Relaxed structures: Im-3m V(110) on Cmc21 Al4CO4(010)

16 cells of V(110) on 2 of Al4CO4(010), with [1-1-7] along [10-1]; the film is strained by +4.1% and −0.5% in the plane and −2.7% along its normal. The learned potential PET-MAD placed the film on the substrate, for up to three pairs of terminations. DFT then relaxed up to 6 Å on each side of the interface, with the rest of the substrate held and the rest of the film rigid, and the same atoms of each slab alone.

The interface (Al80C20O80V96), relaxed in r2SCAN+rVV10:
276
Lattice="5.7319 9.0732 0 -5.7319 9.0732 0 0 0 46.08" pbc="T T F"
O -2.87 9.767 6.696
O 2.862 9.767 6.696
C -0.004 2.744 7.209
C -0.004 11.818 7.209
Al -4.203 10.8 7.474
Al -1.537 10.801 7.474
Al 1.529 10.8 7.474
Al 4.195 10.801 7.474
Al -2.869 8.577 8.15
Al 2.863 8.577 8.15
O -2.87 11.72 8.305
O 2.862 11.72 8.305
Al 0.001 4.031 8.517
Al 0.001 13.104 8.517
O -4.372 9.32 8.576
O -1.365 9.321 8.576
O 1.36 9.32 8.576
O 4.367 9.321 8.576
O -2.868 7.087 9.126
O 2.864 7.087 9.126
O -1.375 4.735 9.418
O 1.375 4.737 9.417
O -1.375 13.808 9.418
O 1.375 13.81 9.417
Al -0.003 9.025 9.585
Al -0.003 18.098 9.585
Al -2.867 12.773 9.694
Al 2.865 12.773 9.694
Al -1.552 6.361 10.201
Al 1.549 6.362 10.201
Al -1.552 15.434 10.201
Al 1.549 15.436 10.201
O -0.001 1.394 10.636
C -0.003 7.387 10.601
O -0.001 10.467 10.636
C -0.003 16.46 10.601
O -2.868 5.92 11.409
O 2.864 5.92 11.409
C -2.867 12.019 11.488
C 2.865 12.019 11.488
Al -4.412 10.971 11.78
Al -1.321 10.973 11.781
Al 1.32 10.971 11.78
Al 4.411 10.973 11.781
Al 0 8.337 12.301
Al 0 17.41 12.301
O -4.27 9.372 12.605
O -1.461 9.372 12.605
O 1.461 9.372 12.605
O 4.27 9.372 12.605
Al -2.866 13.601 12.646
Al 2.866 13.6 12.646
O 0 2.708 12.668
O 0 11.781 12.668
O -1.462 4.835 13.725
O 1.462 4.835 13.725
O 0 7.245 13.662
Al -2.866 9.064 13.683
Al 2.866 9.064 13.683
O -1.462 13.909 13.725
O 1.462 13.908 13.725
O 0 16.318 13.662
Al 0 3.8 14.028
Al 0 12.874 14.028
Al -1.311 6.432 14.566
Al 1.311 6.432 14.566
Al -1.311 15.505 14.566
Al 1.311 15.505 14.566
C -2.866 7.48 14.821
C 2.866 7.48 14.821
O -2.866 10.479 14.813
O 2.866 10.479 14.813
C 0 2.943 15.758
O 0 5.942 15.766
C 0 12.017 15.758
O 0 15.015 15.766
Al -4.177 10.968 16.014
Al -1.555 10.968 16.014
Al 1.555 10.968 16.014
Al 4.177 10.968 16.014
Al -2.866 8.337 16.551
Al 2.866 8.337 16.551
Al 0 4.527 16.896
O -4.327 9.372 16.855
O -1.404 9.372 16.855
O 1.404 9.372 16.855
O 4.327 9.372 16.855
O -2.866 11.781 16.918
O 2.866 11.781 16.918
Al 0 13.601 16.896
O -2.866 7.245 17.911
O 2.866 7.245 17.911
Al 0 9.064 17.933
Al 0 18.137 17.933
O -1.404 4.835 17.975
O 1.404 4.835 17.975
O -1.404 13.909 17.975
O 1.404 13.909 17.975
Al -2.866 12.874 18.278
Al 2.866 12.874 18.278
Al -1.555 6.432 18.816
Al 1.555 6.432 18.816
Al -1.555 15.505 18.816
Al 1.555 15.505 18.816
O 0 1.405 19.063
C 0 7.48 19.071
O 0 10.479 19.063
C 0 16.553 19.071
O -2.866 5.942 20.016
O 2.866 5.942 20.016
C -2.866 12.017 20.008
C 2.866 12.017 20.008
Al -4.421 10.968 20.264
Al -1.311 10.968 20.264
Al 1.311 10.968 20.264
Al 4.421 10.968 20.264
Al 0 8.337 20.801
Al 0 17.41 20.801
O -4.27 9.372 21.105
O -1.461 9.372 21.105
O 1.461 9.372 21.105
O 4.27 9.372 21.105
Al -2.866 13.601 21.146
Al 2.866 13.6 21.146
O 0 2.708 21.168
O 0 11.781 21.168
O -1.462 4.835 22.225
O 1.462 4.835 22.225
O 0 7.245 22.161
Al -2.866 9.064 22.183
Al 2.866 9.064 22.183
O -1.462 13.909 22.225
O 1.462 13.908 22.225
O 0 16.318 22.161
Al 0.002 3.8 22.512
Al 0.007 12.863 22.528
Al -1.327 6.443 23.052
Al 1.306 6.435 23.081
Al -1.32 15.508 23.065
Al 1.31 15.509 23.077
C -2.872 7.497 23.332
C 2.864 7.49 23.354
O -2.795 10.434 23.366
O 2.878 10.435 23.375
C 0.025 2.879 24.205
O -0.04 5.948 24.239
C 0.045 11.967 24.24
O -0.023 15.01 24.272
Al 4.203 10.944 24.542
Al -4.114 10.976 24.531
Al -1.477 10.914 24.578
Al 1.584 10.919 24.602
Al -2.773 8.398 25.057
Al 2.949 8.358 25.097
Al -0.018 4.473 25.277
Al -0.004 13.54 25.346
O -4.269 9.403 25.409
O 4.426 9.376 25.419
O 1.451 9.334 25.482
O -1.274 9.355 25.468
O -2.786 11.726 25.469
O 2.908 11.729 25.5
O 1.549 4.82 26.004
O -2.724 7.209 26.329
O 1.464 13.931 26.258
O -1.388 4.814 26.372
O 3.091 7.166 26.407
O -1.346 13.881 26.504
Al 0.09 0.232 26.583
Al 0.088 9.139 26.73
Al -2.859 12.858 26.799
Al 2.88 12.86 26.848
Al 1.651 6.304 26.957
Al 1.557 15.533 27.02
Al -1.425 6.383 27.27
Al -1.296 15.511 27.36
C 0.256 7.353 27.71
C 0.276 16.811 27.784
O 2.265 5.183 28.278
O -3.052 5.76 28.27
V -0.427 2.63 29.222
V 1.563 8.543 29.16
V 4.258 8.89 29.189
V -4.79 9.523 29.222
V -2.304 10.405 29.207
V 0.276 10.82 29.199
V 2.77 11.235 29.231
V -1.037 13.102 29.269
V 1.964 3.513 29.391
V 0.474 5.806 29.352
V -0.906 8.105 29.358
V 1.376 13.561 29.375
V -1.772 4.9 29.519
V -3.286 7.372 29.46
V -0.124 15.756 29.528
V 3.098 6.272 29.688
V 2.199 9.911 31.234
V 4.742 10.425 31.207
V -1.717 11.621 31.216
V 1.083 7.138 31.322
V -2.78 8.843 31.346
V -0.298 9.421 31.262
V -4.246 11.015 31.291
V 0.825 12.153 31.287
V 3.325 12.659 31.332
V 0.072 4.186 31.376
V -1.346 6.528 31.419
V 3.67 7.709 31.431
V -0.629 14.379 31.45
V 1.909 15.001 31.449
V 0.471 17.296 31.369
V 2.55 4.784 31.461
V 0.261 10.748 33.341
V -0.467 2.775 33.391
V 2.022 3.371 33.398
V -1.88 5.05 33.445
V 0.593 5.666 33.445
V 3.106 6.237 33.444
V -3.303 7.369 33.445
V -0.811 7.957 33.42
V 1.674 8.52 33.38
V 4.184 9.059 33.355
V -4.753 9.621 33.379
V -2.252 10.205 33.359
V 2.756 11.303 33.35
V -1.177 12.984 33.404
V 1.34 13.553 33.413
V -0.094 15.858 33.439
V 0.07 4.226 35.411
V 2.577 4.793 35.411
V -1.363 6.494 35.411
V 1.144 7.061 35.411
V 3.652 7.628 35.411
V -2.796 8.763 35.411
V -0.289 9.33 35.411
V 2.219 9.897 35.411
V 4.727 10.464 35.411
V -4.229 11.031 35.411
V -1.722 11.598 35.411
V 0.786 12.165 35.411
V 3.294 12.732 35.411
V -0.647 14.433 35.411
V 1.861 15 35.411
V 0.428 17.269 35.411
V -0.465 2.802 37.503
V 2.042 3.369 37.503
V -1.898 5.07 37.503
V 0.609 5.638 37.503
V 3.117 6.205 37.503
V -3.331 7.339 37.503
V -0.824 7.906 37.503
V 1.684 8.473 37.503
V 4.192 9.04 37.503
V -4.764 9.607 37.503
V -2.257 10.174 37.503
V 0.251 10.741 37.503
V 2.759 11.308 37.503
V -1.182 13.009 37.503
V 1.326 13.576 37.503
V -0.107 15.845 37.503
V 0.074 4.216 39.408
V 2.582 4.783 39.408
V -1.359 6.484 39.408
V 1.149 7.052 39.408
V 3.657 7.619 39.408
V -2.791 8.753 39.408
V -0.284 9.32 39.408
V 2.224 9.887 39.408
V 4.732 10.454 39.408
V -4.224 11.021 39.408
V -1.717 11.588 39.408
V 0.791 12.155 39.408
V 3.299 12.722 39.408
V -0.642 14.424 39.408
V 1.866 14.991 39.408
V 0.433 17.259 39.408

The strained slab of Im-3m V(110) alone (V96), relaxed in r2SCAN+rVV10:
96
Lattice="5.7319 9.0732 0 -5.7319 9.0732 0 0 0 23.04" pbc="T T F"
V -0.449 2.812 6.546
V 2.059 3.379 6.546
V -1.882 5.08 6.546
V 0.626 5.647 6.546
V 3.134 6.214 6.546
V -3.315 7.348 6.546
V -0.807 7.915 6.546
V 1.701 8.482 6.546
V 4.209 9.05 6.546
V -4.747 9.617 6.546
V -2.24 10.184 6.546
V 0.268 10.751 6.546
V 2.776 11.318 6.546
V -1.165 13.019 6.546
V 1.343 13.586 6.546
V -0.09 15.854 6.546
V 0.089 4.23 8.45
V 2.597 4.797 8.45
V -1.344 6.499 8.45
V 1.164 7.066 8.45
V 3.672 7.633 8.45
V -2.777 8.767 8.45
V -0.269 9.334 8.45
V 2.239 9.901 8.45
V 4.746 10.468 8.45
V -4.21 11.035 8.45
V -1.702 11.602 8.45
V 0.806 12.169 8.45
V 3.313 12.736 8.45
V -0.627 14.438 8.45
V 1.88 15.005 8.45
V 0.448 17.273 8.45
V -0.448 2.814 10.527
V 2.06 3.381 10.527
V -1.881 5.082 10.527
V 0.627 5.649 10.527
V 3.134 6.216 10.527
V -3.314 7.35 10.527
V -0.806 7.917 10.527
V 1.701 8.484 10.527
V 4.209 9.051 10.527
V -4.747 9.618 10.527
V -2.239 10.186 10.527
V 0.269 10.753 10.527
V 2.776 11.32 10.527
V -1.164 13.021 10.527
V 1.343 13.588 10.527
V -0.09 15.856 10.527
V 0.089 4.231 12.533
V 2.597 4.798 12.533
V -1.344 6.499 12.533
V 1.164 7.066 12.533
V 3.671 7.633 12.533
V -2.777 8.767 12.533
V -0.269 9.334 12.533
V 2.238 9.902 12.533
V 4.746 10.469 12.533
V -4.21 11.036 12.533
V -1.702 11.603 12.533
V 0.805 12.17 12.533
V 3.313 12.737 12.533
V -0.628 14.438 12.533
V 1.88 15.005 12.533
V 0.447 17.273 12.533
V -0.446 2.807 14.625
V 2.062 3.374 14.625
V -1.879 5.075 14.625
V 0.629 5.642 14.625
V 3.136 6.209 14.625
V -3.312 7.343 14.625
V -0.804 7.911 14.625
V 1.703 8.478 14.625
V 4.211 9.045 14.625
V -4.745 9.612 14.625
V -2.237 10.179 14.625
V 0.27 10.746 14.625
V 2.778 11.313 14.625
V -1.163 13.014 14.625
V 1.345 13.581 14.625
V -0.088 15.85 14.625
V 0.094 4.221 16.53
V 2.601 4.788 16.53
V -1.339 6.489 16.53
V 1.168 7.056 16.53
V 3.676 7.623 16.53
V -2.772 8.758 16.53
V -0.264 9.325 16.53
V 2.243 9.892 16.53
V 4.751 10.459 16.53
V -4.205 11.026 16.53
V -1.698 11.593 16.53
V 0.81 12.16 16.53
V 3.318 12.727 16.53
V -0.623 14.428 16.53
V 1.885 14.995 16.53
V 0.452 17.264 16.53
